Relaxed structures: ScSiTe3

In ScSiTe3, every Si atom was replaced by Ge or Sn. Each began in the structure of ScSiTe3, and the atoms and the lattice relaxed within its symmetry.

ScSiTe3 (P-31m), relaxed in r2SCAN+D3(BJ) (our DFT code):
{"group": "P-31m", "cell": {"a": 7.013, "c": 7.157}, "sites": [["Sc", "2c", "1/3", "2/3", 0], ["Si", "2e", 0, 0, 0.1595], ["Te", "6k", 0, 0.3432, 0.2591]]}

ScSiTe3 (P-31m), relaxed in r2SCAN+rVV10 (VASP):
{"group": "P-31m", "cell": {"a": 7.03, "c": 7.182}, "sites": [["Sc", "2c", "1/3", "2/3", 0], ["Si", "2e", 0, 0, 0.1591], ["Te", "6k", 0, 0.3431, 0.259]]}

ScSiTe3 (P-31m), relaxed in HSE06+D3(BJ) (our DFT code):
{"group": "P-31m", "cell": {"a": 6.892, "c": 6.867}, "sites": [["Sc", "2c", "1/3", "2/3", 0], ["Si", "2e", 0, 0, 0.1652], ["Te", "6k", 0, 0.3457, 0.2702]]}

ScGeTe3 (P-31m), relaxed in rev-vdW-DF2 (VASP):
{"group": "P-31m", "cell": {"a": 7.098, "c": 7.07}, "sites": [["Ge", "2e", 0, 0, 0.1709], ["Sc", "2c", "1/3", "2/3", 0], ["Te", "6k", 0, 0.3556, 0.2658]]}

ScGeTe3 (P-31m), relaxed in r2SCAN+rVV10 (VASP):
{"group": "P-31m", "cell": {"a": 7.098, "c": 7.174}, "sites": [["Ge", "2e", 0, 0, 0.1665], ["Sc", "2c", "1/3", "2/3", 0], ["Te", "6k", 0, 0.3514, 0.2608]]}

ScGeTe3 (P-31m), relaxed in SCAN+rVV10 (VASP):
{"group": "P-31m", "cell": {"a": 7.095, "c": 7.16}, "sites": [["Ge", "2e", 0, 0, 0.1668], ["Sc", "2c", "1/3", "2/3", 0], ["Te", "6k", 0, 0.3517, 0.2611]]}

ScGeTe3 (P-31m), relaxed in HSE06+D3(BJ) (our DFT code):
{"group": "P-31m", "cell": {"a": 6.962, "c": 6.878}, "sites": [["Ge", "2e", 0, 0, 0.1724], ["Sc", "2c", "1/3", "2/3", 0], ["Te", "6k", 0, 0.3539, 0.2717]]}

ScGeTe3 (P-31m), relaxed in LDA (SIESTA):
{"group": "P-31m", "cell": {"a": 6.991, "c": 6.893}, "sites": [["Ge", "2e", 0, 0, 0.1739], ["Sc", "2c", "1/3", "2/3", 0], ["Te", "6k", 0, 0.359, 0.2711]]}

ScSnTe3 (P-31m), relaxed in r2SCAN+D3(BJ) (our DFT code):
{"group": "P-31m", "cell": {"a": 7.268, "c": 7.297}, "sites": [["Sc", "2c", "1/3", "2/3", 0], ["Sn", "2e", 0, 0, 0.1863], ["Te", "6k", 0, 0.3721, 0.2597]]}

ScSnTe3 (P-31m), relaxed in rVV10 (our DFT code):
{"group": "P-31m", "cell": {"a": 7.378, "c": 7.246}, "sites": [["Sc", "2c", "1/3", "2/3", 0], ["Sn", "2e", 0, 0, 0.1922], ["Te", "6k", 0, 0.3758, 0.264]]}

ScSnTe3 (P-31m), relaxed in rev-vdW-DF2 (VASP):
{"group": "P-31m", "cell": {"a": 7.286, "c": 7.213}, "sites": [["Sc", "2c", "1/3", "2/3", 0], ["Sn", "2e", 0, 0, 0.1907], ["Te", "6k", 0, 0.3762, 0.2638]]}

ScSnTe3 (P-31m), relaxed in SCAN+rVV10 (VASP):
{"group": "P-31m", "cell": {"a": 7.27, "c": 7.319}, "sites": [["Sc", "2c", "1/3", "2/3", 0], ["Sn", "2e", 0, 0, 0.1863], ["Te", "6k", 0, 0.3732, 0.26]]}

ScSnTe3 (P-31m), relaxed in HSE06+D3(BJ) (our DFT code):
{"group": "P-31m", "cell": {"a": 7.134, "c": 7.055}, "sites": [["Sc", "2c", "1/3", "2/3", 0], ["Sn", "2e", 0, 0, 0.1905], ["Te", "6k", 0, 0.374, 0.2695]]}

ScGeTe3 (P-31m), held on the lattice of ScSiTe3, relaxed in r2SCAN+D3(BJ) (our DFT code):
{"group": "P-31m", "cell": {"a": 7.013, "c": 7.157}, "sites": [["Ge", "2e", 0, 0, 0.1666], ["Sc", "2c", "1/3", "2/3", 0], ["Te", "6k", 0, 0.3531, 0.2629]]}

ScGeTe3 (P-31m), held on the lattice of ScSiTe3, relaxed in rVV10 (our DFT code):
{"group": "P-31m", "cell": {"a": 7.101, "c": 7.126}, "sites": [["Ge", "2e", 0, 0, 0.1715], ["Sc", "2c", "1/3", "2/3", 0], ["Te", "6k", 0, 0.3572, 0.2681]]}

ScGeTe3 (P-31m), held on the lattice of ScSiTe3, relaxed in rev-vdW-DF2 (VASP):
{"group": "P-31m", "cell": {"a": 7.021, "c": 7.077}, "sites": [["Ge", "2e", 0, 0, 0.1705], ["Sc", "2c", "1/3", "2/3", 0], ["Te", "6k", 0, 0.3573, 0.2682]]}

ScGeTe3 (P-31m), held on the lattice of ScSiTe3, relaxed in SCAN+rVV10 (VASP):
{"group": "P-31m", "cell": {"a": 7.029, "c": 7.16}, "sites": [["Ge", "2e", 0, 0, 0.1668], ["Sc", "2c", "1/3", "2/3", 0], ["Te", "6k", 0, 0.3533, 0.2634]]}

ScGeTe3 (P-31m), held on the lattice of ScSiTe3, relaxed in HSE06+D3(BJ) (our DFT code):
{"group": "P-31m", "cell": {"a": 6.892, "c": 6.869}, "sites": [["Ge", "2e", 0, 0, 0.1723], ["Sc", "2c", "1/3", "2/3", 0], ["Te", "6k", 0, 0.3556, 0.2741]]}
